Relaxed structures from a DFT study of these cases:
- an O dangling bond (backed by two Al) with added H near the interface of amorphous Al2O3 on monolayer MoS2
- an O dangling bond (backed by two Al) near the interface of amorphous Al2O3 on monolayer MoS2

They can include metastable forms and reference structures, such as a clean host or a free molecule. Learned potentials proposed many of the starting structures, and made any amorphous part.

A periodic cell (Al60H9Mo16O94S32, charge -1), relaxed in r2SCAN+rVV10:
211
Lattice="12.6898 0 0 0 10.9897 0 0 0 19.6064" pbc="T T T"
S 3.67 1.514 1.512
S 6.841 1.513 1.52
S 10.008 1.511 1.526
S 2.074 4.254 1.534
S 5.253 4.256 1.516
S 8.424 4.258 1.519
S 11.603 4.257 1.512
S 0.494 7.006 1.49
S 3.68 7 1.502
S 6.841 7.004 1.522
S 10.001 7.016 1.515
S 2.095 9.749 1.513
S 5.26 9.751 1.516
S 8.424 9.755 1.523
S 11.565 9.755 1.53
S 0.469 1.526 1.592
Mo 2.088 0.596 3.073
Mo 5.254 0.596 3.073
Mo 8.421 0.596 3.083
Mo 11.583 0.588 3.095
Mo 3.668 3.342 3.081
Mo 6.838 3.343 3.081
Mo 10.015 3.35 3.078
Mo 0.491 3.365 3.108
Mo 2.085 6.098 3.058
Mo 5.254 6.084 3.076
Mo 8.426 6.088 3.077
Mo 11.599 6.097 3.056
Mo 0.482 8.835 3.051
Mo 3.679 8.825 3.067
Mo 6.843 8.839 3.08
Mo 10.003 8.84 3.091
S 0.495 1.512 4.648
S 3.67 1.505 4.627
S 6.834 1.511 4.64
S 10.006 1.519 4.642
S 2.089 4.288 4.638
S 5.251 4.254 4.641
S 8.427 4.257 4.641
S 11.591 4.292 4.623
S 0.497 7.011 4.615
S 3.667 7 4.629
S 6.839 7.004 4.636
S 10.017 7.004 4.631
S 2.073 9.727 4.586
S 11.603 9.743 4.641
S 5.252 9.754 4.633
S 8.42 9.756 4.649
H 1.939 10.625 6.543
H 8.326 7.012 6.792
H 3.274 2.382 7.256
H 9.253 2.474 7.278
O 2.297 2.674 7.28
O 11.329 3.634 7.374
O 2.306 10.929 7.386
O 11.643 6.661 7.678
O 8.512 6.942 7.739
O 10.538 9.21 7.657
O 12.366 0.7 7.836
O 4.745 2.081 7.754
O 0.75 8.961 7.83
O 9.532 1.836 7.945
O 6.643 4.605 8.04
O 1.066 5.402 8.046
Al 1.396 1.347 8.148
O 3.839 4.817 8.093
Al 11.991 4.993 8.161
Al 10.228 7.619 8.211
Al 11.992 9.939 8.214
Al 11.406 2.174 8.293
Al 0.768 7.209 8.276
O 2.732 7.624 8.288
Al 5.24 3.649 8.411
Al 2.16 4.071 8.448
Al 2.527 9.427 8.448
O 4.555 9.949 8.417
Al 7.115 6.129 8.637
O 5.608 7.183 8.568
Al 5.166 0.666 8.701
Al 3.947 6.448 8.745
O 6.827 1.172 9.148
O 0.532 2.804 9.052
Al 8.54 1.532 9.399
Al 5.523 8.777 9.36
O 2.382 1.168 9.613
O 11.576 4.953 9.903
O 10.096 7.282 9.911
O 0.224 7.381 9.966
O 12.017 9.963 9.998
O 9.375 0.169 10.134
O 10.975 2.057 10.055
O 2.572 3.8 10.149
O 5.219 3.418 10.201
O 6.883 9.438 10.207
O 2.159 9.721 10.197
O 7.574 6.272 10.344
O 4.853 0.584 10.508
O 3.712 6.191 10.499
Al 1.534 2.403 10.606
O 8.026 2.682 10.667
Al 11.268 0.37 10.815
Al 11.65 3.486 10.845
Al 11.537 6.555 10.84
Al 3.098 0.21 10.938
Al 6.204 1.981 10.884
O 4.654 8.608 10.88
Al 0.589 8.892 10.889
Al 8.235 10.209 11.039
Al 3.958 4.483 11.104
Al 8.915 7.241 11.328
O 0.264 0.932 11.36
Al 3.424 7.583 11.611
Al 5.604 10.033 11.725
O 0.445 3.297 11.822
Al 6.816 5.709 11.831
O 9.168 8.937 11.772
O 7.046 0.27 11.974
O 1.761 7.939 12.032
O 2.608 1.733 12.124
Al 8.807 3.231 12.126
O 10.493 3.717 12.155
O 10.201 6.349 12.151
O 5.301 5.022 12.288
O 12.554 5.795 12.312
O 12.014 8.431 12.274
O 3.87 10.397 12.407
O 10.644 10.933 12.461
O 5.864 2.364 12.642
O 2.849 4.437 12.635
O 7.691 4.423 12.742
O 7.715 6.905 12.775
Al 0.769 1.582 12.913
Al 10.529 9.211 13.015
Al 0.964 4.484 13.108
O 8.797 1.881 13.231
Al 10.946 5.159 13.232
Al 0.517 7.309 13.229
O 6.158 9.119 13.172
O 3.981 7.173 13.312
Al 7.056 1.33 13.639
Al 3.199 2.764 13.603
Al 10.289 1.102 13.712
Al 6.075 3.911 13.716
O 1.399 0.091 13.813
Al 3.129 10.875 13.87
Al 3.339 5.649 14.029
O 11.982 1.586 14.053
O 1.464 2.893 14.123
Al 4.874 8.456 14.148
O 1.519 5.878 14.182
Al 8.114 5.866 14.164
O 12.151 4.347 14.351
O 9.624 4.91 14.423
H 1.02 8.355 14.412
O 9.29 8.926 14.351
O 4.321 3.951 14.489
O 3.739 1.347 14.646
O 11.741 6.937 14.692
Al 7.459 9.243 14.715
O 6.888 0.005 14.812
O 6.855 2.702 14.849
O 6.558 5.354 14.846
O 11.664 9.753 14.756
O 3.611 9.537 14.927
Al 0.183 10.975 15.066
O 9.773 0.465 15.219
Al 12.555 2.837 15.388
O 5.996 8.295 15.474
Al 12.683 5.598 15.732
Al 12.573 8.376 15.73
O 3.617 5.919 15.826
O 8.504 6.681 15.785
Al 10.242 6.981 15.91
Al 9.943 9.773 15.95
Al 9.875 4.317 16.114
O 0.426 1.306 16.243
O 10.76 2.798 16.24
Al 4.391 4.384 16.262
O 1.033 9.756 16.332
Al 4.052 1.472 16.405
O 8.179 9.687 16.449
O 0.654 4.083 16.504
Al 2.796 9.554 16.485
Al 6.989 2.815 16.619
Al 7.077 5.588 16.629
O 11.007 5.55 16.646
O 0.891 7.005 16.577
Al 7.021 0.075 16.654
Al 9.818 1.38 16.703
O 10.918 8.393 16.673
O 3.342 3.05 16.82
O 8.294 4.189 16.844
O 5.704 1.384 16.908
O 5.876 4.162 17.073
Al 2.564 6.638 17.096
O 2.991 0.223 17.174
O 8.129 1.489 17.156
Al 5.516 8.137 17.158
O 3.563 8.174 17.305
O 10.529 10.97 17.488
Al 1.288 0.696 17.628
Al 1.943 3.798 17.638
O 6.286 6.733 17.693
O 5.866 9.849 17.672
H 11.264 10.85 18.106
O 2.552 5.306 18.198
H 5.283 10.308 18.286
O 1.506 2.292 18.524
H 0.332 9.854 18.696
O 0.381 10.806 18.816
H 1.024 2.277 19.369

A periodic cell (Al60H9Mo16O94S32, charge -1), relaxed in r2SCAN+rVV10:
211
Lattice="12.6898 0 0 0 10.9897 0 0 0 19.6064" pbc="T T T"
S 6.903 1.514 1.54
S 10.083 1.512 1.543
S 5.315 4.253 1.542
S 8.491 4.257 1.532
S 11.68 4.258 1.532
S 0.574 7.011 1.522
S 3.742 7 1.53
S 6.903 7.004 1.534
S 10.072 7.017 1.524
S 2.16 9.753 1.545
S 5.321 9.755 1.537
S 8.491 9.758 1.531
S 0.548 1.522 1.62
S 3.732 1.511 1.551
S 2.15 4.259 1.571
S 11.647 9.756 1.552
Mo 2.155 0.591 3.116
Mo 5.322 0.594 3.102
Mo 8.49 0.595 3.094
Mo 11.657 0.59 3.117
Mo 3.738 3.341 3.116
Mo 6.907 3.345 3.1
Mo 0.562 3.362 3.137
Mo 10.084 3.355 3.092
Mo 2.155 6.097 3.096
Mo 5.321 6.084 3.097
Mo 8.495 6.089 3.085
Mo 11.668 6.103 3.071
Mo 0.558 8.836 3.088
Mo 3.744 8.827 3.093
Mo 6.91 8.841 3.09
Mo 10.071 8.842 3.099
S 10.075 1.524 4.648
S 11.656 4.303 4.637
S 0.559 7.007 4.645
S 6.91 7.008 4.644
S 10.081 7.008 4.639
S 2.148 9.725 4.638
S 0.56 1.511 4.683
S 3.741 1.5 4.666
S 6.909 1.513 4.66
S 2.158 4.279 4.678
S 5.325 4.258 4.665
S 8.498 4.264 4.655
S 3.741 7.002 4.658
S 5.324 9.748 4.654
S 11.663 9.743 4.661
S 8.489 9.756 4.658
H 8.166 7.022 6.756
H 8.843 1.626 7.007
O 11.407 3.342 7.247
H 3.209 10.951 7.31
H 3.279 2.272 7.425
O 2.283 2.505 7.45
O 2.271 10.745 7.457
O 11.478 6.386 7.638
O 8.394 6.912 7.691
O 0.427 8.722 7.669
O 10.379 9.07 7.695
O 12.326 0.542 7.848
O 9.361 1.502 7.805
O 4.756 2.105 7.873
O 6.568 4.665 7.93
Al 11.13 1.875 8.04
O 0.951 5.196 8.029
O 2.545 7.432 8.011
Al 11.904 4.707 8.131
O 3.767 4.838 8.113
Al 0.537 6.96 8.18
Al 10.111 7.443 8.162
Al 2.068 9.114 8.165
Al 11.819 9.807 8.236
O 4.997 10.102 8.176
Al 1.321 1.22 8.335
Al 5.201 3.729 8.417
Al 2.144 3.986 8.515
Al 7.006 6.152 8.622
O 5.523 7.237 8.566
Al 3.854 6.498 8.743
Al 5.363 0.719 8.768
O 6.931 1.317 9.283
O 0.622 2.694 9.294
Al 5.604 8.884 9.28
Al 8.716 1.534 9.511
O 2.281 0.898 9.817
O 10.752 1.923 9.788
O 11.534 4.622 9.863
O 10.024 7.098 9.86
O 0.041 7.198 9.888
O 1.99 9.308 9.903
O 11.988 9.904 10.02
O 9.379 0.029 10.171
O 5.34 3.634 10.215
O 2.75 3.76 10.174
O 7.494 6.281 10.32
O 6.938 9.383 10.273
O 4.848 0.48 10.517
O 3.658 6.389 10.517
Al 3.196 10.558 10.589
O 8.176 2.774 10.68
Al 11.893 3.022 10.725
Al 11.42 6.207 10.7
O 4.507 8.943 10.686
Al 11.116 0.265 10.833
Al 6.363 2.253 10.841
Al 1.838 2.37 10.754
Al 0.442 8.681 10.844
Al 3.966 4.682 11.149
Al 8.28 10.102 11.131
Al 8.91 7.152 11.312
O 12.532 1.198 11.433
Al 3.27 7.977 11.647
Al 5.725 10.223 11.748
Al 6.787 5.735 11.825
O 9.236 8.822 11.827
O 0.629 3.321 11.851
O 7.23 0.262 12.024
O 10.124 6.072 12.032
O 1.56 7.749 11.989
O 10.651 3.431 12.11
Al 8.891 3.263 12.178
O 2.95 9.891 12.196
O 2.628 1.776 12.312
O 12.463 5.7 12.266
O 11.961 8.441 12.324
O 5.27 5.123 12.353
O 10.544 10.894 12.541
O 5.987 2.424 12.574
O 7.683 4.438 12.704
O 2.832 4.567 12.662
O 7.741 6.894 12.762
H 4.843 0.116 12.948
Al 0.713 1.675 12.955
Al 0.989 4.528 13.125
Al 10.938 4.911 13.111
Al 0.335 7.187 13.132
O 6.211 9.083 13.077
Al 10.532 9.193 13.086
O 8.807 1.942 13.303
O 3.923 7.351 13.268
Al 3.173 0.041 13.529
Al 7.077 1.331 13.618
Al 10.302 1.157 13.738
Al 3.146 2.838 13.713
Al 6.066 3.912 13.713
O 1.37 0.223 13.826
Al 3.331 5.805 13.963
O 11.965 1.664 14.14
Al 8.109 5.8 14.108
Al 4.883 8.598 14.093
O 1.433 3.026 14.227
O 1.469 6.019 14.163
O 9.612 4.813 14.326
O 12.146 4.436 14.374
O 4.336 3.985 14.478
O 9.408 8.767 14.485
O 3.676 1.415 14.668
O 11.954 7.211 14.689
Al 7.487 9.227 14.743
O 6.82 2.695 14.844
O 6.552 5.347 14.823
O 3.66 9.718 14.799
O 6.957 10.981 14.801
O 11.694 9.828 14.882
Al 0.234 0.072 15.104
O 9.781 0.515 15.256
Al 12.569 2.927 15.447
O 6 8.352 15.428
Al 0.005 5.721 15.704
O 8.485 6.642 15.713
O 3.603 5.985 15.768
Al 10.151 7.197 15.77
Al 12.509 8.484 15.968
Al 9.876 4.422 16.074
Al 9.984 9.882 16.053
Al 4.399 4.453 16.22
O 1.115 9.733 16.199
O 0.45 1.381 16.315
O 10.775 2.907 16.298
Al 4.056 1.541 16.373
Al 2.875 9.69 16.352
O 10.973 5.74 16.464
O 8.211 9.704 16.463
Al 7.039 0.112 16.639
Al 6.98 2.846 16.606
O 0.636 4.22 16.552
Al 7.073 5.609 16.594
O 0.915 7.111 16.602
Al 9.828 1.48 16.721
O 3.342 3.133 16.819
O 8.3 4.223 16.817
O 10.879 8.45 16.781
O 5.706 1.413 16.896
O 5.872 4.203 17.058
Al 2.607 6.751 17.063
Al 5.528 8.196 17.114
O 3.008 0.3 17.191
O 8.131 1.53 17.158
O 3.605 8.285 17.204
O 10.535 0.077 17.541
Al 1.973 3.935 17.637
O 6.291 6.782 17.636
Al 1.369 0.863 17.694
O 5.903 9.893 17.661
H 11.319 10.95 18.103
O 2.611 5.435 18.184
H 5.272 10.372 18.209
O 1.549 2.448 18.578
H 0.559 9.934 18.828
O 0.423 10.881 18.768
H 1.056 2.452 19.414

A periodic cell (Al60H9Mo16O94S32, charge +1), relaxed in HSE06+D3(BJ):
211
Lattice="12.6898 0 0 0 10.9897 0 0 0 19.6064" pbc="T T T"
S 3.529 1.737 1.548
S 6.696 1.734 1.541
S 5.105 4.475 1.547
S 8.28 4.478 1.542
S 11.461 4.478 1.546
S 0.356 7.224 1.531
S 3.532 7.214 1.541
S 9.861 7.233 1.542
S 5.118 9.97 1.547
S 8.278 9.972 1.545
S 0.33 1.749 1.609
S 9.866 1.732 1.554
S 1.927 4.472 1.576
S 6.694 7.223 1.55
S 1.951 9.969 1.562
S 11.428 9.976 1.558
Mo 1.945 0.824 3.087
Mo 5.113 0.816 3.08
Mo 8.274 0.813 3.083
Mo 11.444 0.809 3.103
Mo 0.344 3.581 3.121
Mo 3.525 3.562 3.095
Mo 6.696 3.562 3.085
Mo 9.868 3.574 3.085
Mo 1.941 6.314 3.082
Mo 5.111 6.302 3.087
Mo 8.281 6.306 3.08
Mo 11.457 6.316 3.069
Mo 3.539 9.042 3.08
Mo 0.335 9.052 3.073
Mo 6.702 9.057 3.088
Mo 9.86 9.061 3.091
S 0.351 1.732 4.638
S 3.535 1.724 4.616
S 6.693 1.731 4.623
S 9.854 1.739 4.616
S 1.944 4.495 4.64
S 5.113 4.473 4.628
S 8.281 4.478 4.624
S 11.44 4.514 4.617
S 0.35 7.227 4.613
S 3.528 7.218 4.623
S 6.698 7.222 4.623
S 9.872 7.225 4.611
S 1.93 9.955 4.578
S 5.113 9.973 4.622
S 8.279 9.976 4.632
S 11.452 9.965 4.628
H 2.047 10.597 6.576
H 8.383 7.115 6.73
H 9.284 1.59 6.963
H 3.345 2.327 7.33
O 11.467 3.472 7.316
O 2.372 2.567 7.387
O 2.382 10.839 7.452
O 11.675 6.572 7.662
O 8.55 6.98 7.67
O 10.602 9.167 7.663
O 12.472 0.606 7.83
O 4.882 2.129 7.825
O 9.63 1.525 7.857
O 6.652 4.666 7.94
O 0.775 8.876 7.856
O 3.837 4.798 8.094
Al 12.022 4.882 8.076
O 1.087 5.309 8.052
O 2.763 7.552 8.05
Al 1.466 1.238 8.229
Al 11.379 1.998 8.175
Al 0.788 7.119 8.249
Al 10.276 7.572 8.162
Al 12.055 9.87 8.213
O 7.082 0.483 8.437
Al 5.276 3.735 8.374
Al 2.562 9.304 8.428
Al 5.38 0.608 8.54
Al 2.186 4.002 8.473
Al 7.155 6.165 8.537
Al 3.957 6.455 8.638
O 5.626 7.193 8.615
O 4.567 9.93 8.597
O 0.619 2.702 9.144
Al 8.488 1.099 9.171
Al 5.585 8.763 9.468
O 2.408 0.938 9.754
O 11.589 4.793 9.813
O 11 1.889 9.937
O 10.165 7.239 9.868
O 0.262 7.236 9.984
O 12.099 9.903 10.01
O 9.41 0.009 10.205
O 2.653 3.692 10.161
O 5.32 3.761 10.242
O 7.693 6.216 10.218
O 2.229 9.155 10.198
O 5.145 0.986 10.322
O 7.882 2.325 10.448
O 3.474 6.31 10.377
O 6.951 9.295 10.418
Al 1.583 2.303 10.642
Al 11.764 3.284 10.684
Al 11.546 6.359 10.717
Al 11.294 0.281 10.816
Al 0.525 8.763 10.898
Al 3.58 0.601 11.009
Al 6.123 2.325 10.956
O 4.743 8.519 11.022
Al 3.839 4.669 11.051
Al 3.11 7.888 11.206
Al 8.331 10.096 11.203
Al 9.002 7.15 11.27
O 0.258 0.925 11.388
Al 6.933 5.555 11.629
O 0.491 3.239 11.813
Al 8.791 2.964 11.869
O 9.238 8.792 11.91
Al 5.827 9.721 11.928
O 10.482 3.486 11.961
O 10.245 6.154 12.027
O 2.76 1.794 12.133
O 5.268 5.367 12.131
O 7.131 0.001 12.214
O 12.558 5.673 12.237
O 1.713 7.947 12.27
O 12.006 8.366 12.288
O 4.16 10.556 12.344
O 7.553 4.112 12.41
O 10.688 10.833 12.49
O 5.811 2.294 12.699
O 2.867 4.5 12.651
H 4.924 6.168 12.656
O 7.799 6.689 12.65
Al 0.771 1.565 12.926
O 8.818 1.762 13.126
Al 0.962 4.43 13.082
Al 10.877 4.88 13.052
Al 0.386 7.148 13.144
Al 10.603 9.131 13.102
O 6.29 8.829 13.362
O 4.068 7.038 13.473
Al 3.251 2.769 13.628
O 1.501 0.083 13.749
Al 10.325 1.051 13.688
Al 7.116 1.157 13.661
Al 6.199 3.747 13.796
Al 3.251 10.869 13.807
O 12.011 1.549 14.05
O 1.498 2.888 14.098
Al 3.228 5.65 14.108
Al 8.137 5.868 14.137
O 1.439 5.859 14.2
O 12.114 4.304 14.271
O 9.55 4.794 14.257
Al 4.923 8.297 14.301
O 4.4 3.935 14.452
O 9.458 8.649 14.519
O 3.778 1.336 14.655
O 6.632 5.234 14.746
O 12.018 7.15 14.664
O 6.976 2.555 14.849
O 11.718 9.748 14.822
Al 7.473 9.13 14.88
O 3.694 9.517 14.868
O 6.89 10.873 14.895
Al 0.311 10.914 15.035
O 9.749 0.431 15.185
Al 12.553 2.813 15.373
Al 0.019 5.63 15.647
O 8.459 6.618 15.743
O 6.013 8.248 15.652
Al 10.148 7.156 15.764
O 3.528 5.804 15.884
Al 9.88 4.337 15.986
Al 12.54 8.372 15.974
Al 10.025 9.81 16.034
O 1.17 9.592 16.078
O 0.501 1.266 16.205
O 10.768 2.808 16.178
Al 4.396 4.318 16.242
Al 4.083 1.435 16.417
O 0.641 4.095 16.449
O 10.97 5.658 16.364
Al 2.888 9.524 16.449
O 8.258 9.64 16.495
Al 7.038 2.736 16.622
Al 7.099 5.504 16.611
O 0.914 6.992 16.617
Al 7.051 0.014 16.726
Al 9.839 1.387 16.664
O 3.336 3.014 16.804
O 8.333 4.138 16.782
O 10.918 8.378 16.764
O 5.734 1.333 16.921
O 5.908 4.087 16.985
O 2.995 0.191 17.154
O 8.167 1.432 17.182
Al 2.562 6.612 17.175
O 3.601 8.132 17.305
Al 5.547 8.061 17.316
O 10.598 0.004 17.434
Al 1.35 0.782 17.645
Al 1.93 3.819 17.607
O 6.298 6.602 17.711
O 5.947 9.771 17.805
H 11.362 10.837 18.019
O 2.516 5.283 18.258
O 1.502 2.345 18.53
H 5.546 10.166 18.585
O 0.332 10.748 18.564
H 0.613 10.191 19.287
H 0.996 2.343 19.361

A periodic cell (Al60H9Mo16O94S32, charge +1), relaxed in HSE06+D3(BJ):
211
Lattice="12.6898 0 0 0 10.9897 0 0 0 19.6064" pbc="T T T"
S 3.52 1.816 1.538
S 6.684 1.814 1.535
S 9.851 1.812 1.546
S 1.917 4.56 1.548
S 5.098 4.559 1.537
S 8.267 4.56 1.536
S 11.443 4.562 1.535
S 0.338 7.308 1.524
S 3.522 7.298 1.534
S 6.682 7.306 1.546
S 9.846 7.315 1.538
S 5.107 10.051 1.54
S 8.266 10.052 1.542
S 0.313 1.827 1.597
S 1.942 10.049 1.557
S 11.411 10.056 1.553
Mo 1.932 0.907 3.076
Mo 5.1 0.897 3.074
Mo 8.261 0.894 3.077
Mo 11.429 0.89 3.094
Mo 3.513 3.644 3.078
Mo 6.683 3.643 3.078
Mo 0.331 3.663 3.101
Mo 9.855 3.655 3.077
Mo 1.927 6.398 3.07
Mo 5.098 6.383 3.081
Mo 8.268 6.387 3.075
Mo 11.442 6.397 3.064
Mo 0.321 9.134 3.066
Mo 3.527 9.124 3.075
Mo 6.688 9.138 3.085
Mo 9.847 9.142 3.089
S 0.339 1.817 4.624
S 3.52 1.81 4.605
S 6.679 1.813 4.617
S 9.842 1.821 4.608
S 1.93 4.575 4.62
S 5.097 4.552 4.62
S 8.268 4.558 4.618
S 11.432 4.589 4.609
S 0.337 7.309 4.605
S 3.511 7.3 4.617
S 6.684 7.302 4.62
S 9.859 7.304 4.609
S 1.916 10.04 4.569
S 11.44 10.047 4.624
S 5.099 10.056 4.617
S 8.265 10.058 4.628
H 2.017 10.6 6.594
H 8.379 7.058 6.768
H 9.187 1.638 6.945
H 3.273 2.338 7.329
O 11.463 3.476 7.33
O 2.309 2.615 7.38
O 2.344 10.87 7.463
O 11.706 6.562 7.699
O 8.559 6.918 7.704
O 10.626 9.131 7.67
O 12.43 0.621 7.828
O 9.558 1.53 7.823
O 4.817 2.079 7.828
O 0.818 8.873 7.883
O 6.653 4.587 7.979
Al 11.295 1.987 8.149
Al 12.052 4.87 8.109
O 1.115 5.319 8.086
Al 1.412 1.28 8.227
O 3.857 4.78 8.17
Al 10.291 7.54 8.184
Al 12.073 9.857 8.222
Al 0.825 7.12 8.316
O 2.765 7.547 8.325
Al 5.273 3.658 8.409
O 7.014 0.504 8.489
Al 5.299 0.557 8.542
Al 2.197 4.009 8.527
Al 2.583 9.349 8.487
O 4.537 9.862 8.499
Al 7.161 6.089 8.571
O 5.648 7.137 8.607
Al 3.99 6.413 8.79
Al 8.463 1.082 9.173
O 0.594 2.749 9.218
Al 5.586 8.728 9.397
O 2.416 1.054 9.677
O 11.634 4.794 9.846
O 10.959 1.881 9.911
O 10.158 7.18 9.883
O 0.297 7.289 10.027
O 12.112 9.895 10.009
O 9.419 10.949 10.149
O 2.66 3.706 10.214
O 5.329 3.545 10.258
O 7.652 6.119 10.269
O 6.96 9.25 10.338
O 2.269 9.595 10.278
O 5.021 0.714 10.357
O 7.872 2.267 10.457
Al 11.853 3.231 10.646
O 3.704 6.17 10.556
Al 1.651 2.301 10.68
Al 11.584 6.359 10.734
Al 11.28 0.267 10.792
Al 3.325 0.123 10.863
Al 6.092 2.045 10.945
O 4.724 8.529 10.928
Al 0.636 8.835 10.911
Al 3.954 4.478 11.117
Al 8.336 10.033 11.131
Al 8.989 7.074 11.284
O 0.213 0.94 11.38
Al 3.422 7.585 11.643
Al 6.897 5.472 11.708
Al 8.838 2.922 11.833
Al 5.812 9.759 11.831
O 0.544 3.232 11.852
O 10.537 3.457 11.938
O 9.233 8.742 11.874
O 7.153 -0.001 12.107
O 10.292 6.164 12.071
O 2.689 1.658 12.175
O 1.774 7.927 12.205
O 12.62 5.672 12.257
O 12.067 8.415 12.306
O 5.329 4.985 12.364
O 4.108 10.403 12.36
O 7.688 4.099 12.481
O 10.69 10.791 12.473
O 5.91 2.17 12.69
O 2.957 4.438 12.738
O 7.783 6.659 12.664
Al 0.798 1.535 12.917
Al 10.914 4.835 13.042
Al 10.587 9.091 13.048
O 8.868 1.707 13.078
Al 1.051 4.415 13.1
Al 0.395 7.179 13.114
O 4.103 7.148 13.281
O 6.327 8.868 13.269
Al 7.186 1.109 13.618
Al 10.354 1.01 13.675
Al 3.247 2.694 13.667
Al 6.267 3.63 13.736
O 1.451 0.011 13.751
Al 4.255 5.432 13.772
Al 3.199 10.831 13.758
O 12.028 1.519 14.064
O 1.505 2.862 14.147
Al 8.14 5.763 14.103
O 1.376 5.897 14.218
Al 4.949 8.387 14.206
O 12.15 4.3 14.288
O 9.593 4.752 14.264
O 4.518 3.736 14.509
O 9.472 8.615 14.485
O 3.778 1.238 14.627
H 2.248 6.043 14.615
O 6.566 5.214 14.696
O 12.013 7.141 14.671
O 7.085 2.509 14.829
Al 7.521 9.09 14.809
O 3.677 9.493 14.849
O 6.947 10.831 14.844
O 11.708 9.74 14.885
Al 0.296 10.906 15.059
O 9.756 0.415 15.176
Al 12.565 2.79 15.366
O 3.666 5.848 15.5
O 6.035 8.222 15.554
Al 12.645 5.602 15.663
O 8.442 6.562 15.696
Al 10.122 7.135 15.738
Al 9.867 4.309 15.994
Al 12.532 8.349 15.979
Al 10.057 9.789 16.021
O 1.17 9.555 16.104
O 0.526 1.254 16.227
O 10.777 2.792 16.19
Al 4.116 1.347 16.359
Al 4.269 4.332 16.372
O 10.947 5.642 16.383
Al 2.894 9.499 16.425
O 0.621 4.089 16.483
O 8.283 9.591 16.459
Al 7.022 2.701 16.593
Al 7.056 5.455 16.568
O 0.987 6.925 16.587
Al 9.843 1.367 16.655
O 3.296 2.863 16.708
Al 7.095 10.969 16.674
O 8.304 4.115 16.764
O 10.91 8.33 16.768
O 5.759 1.277 16.869
Al 2.708 6.587 16.895
O 5.864 4.047 16.954
O 3.026 0.133 17.165
O 8.174 1.405 17.177
O 3.652 8.088 17.21
Al 5.587 8.05 17.225
O 10.606 10.975 17.43
Al 1.962 3.704 17.512
Al 1.391 0.749 17.651
O 6.269 6.573 17.65
O 5.973 9.74 17.745
O 2.983 5.099 17.764
H 11.374 10.832 18.012
O 1.547 2.323 18.547
H 5.55 10.143 18.508
O 0.342 10.758 18.581
H 0.989 2.335 19.347
H 0.612 10.158 19.273
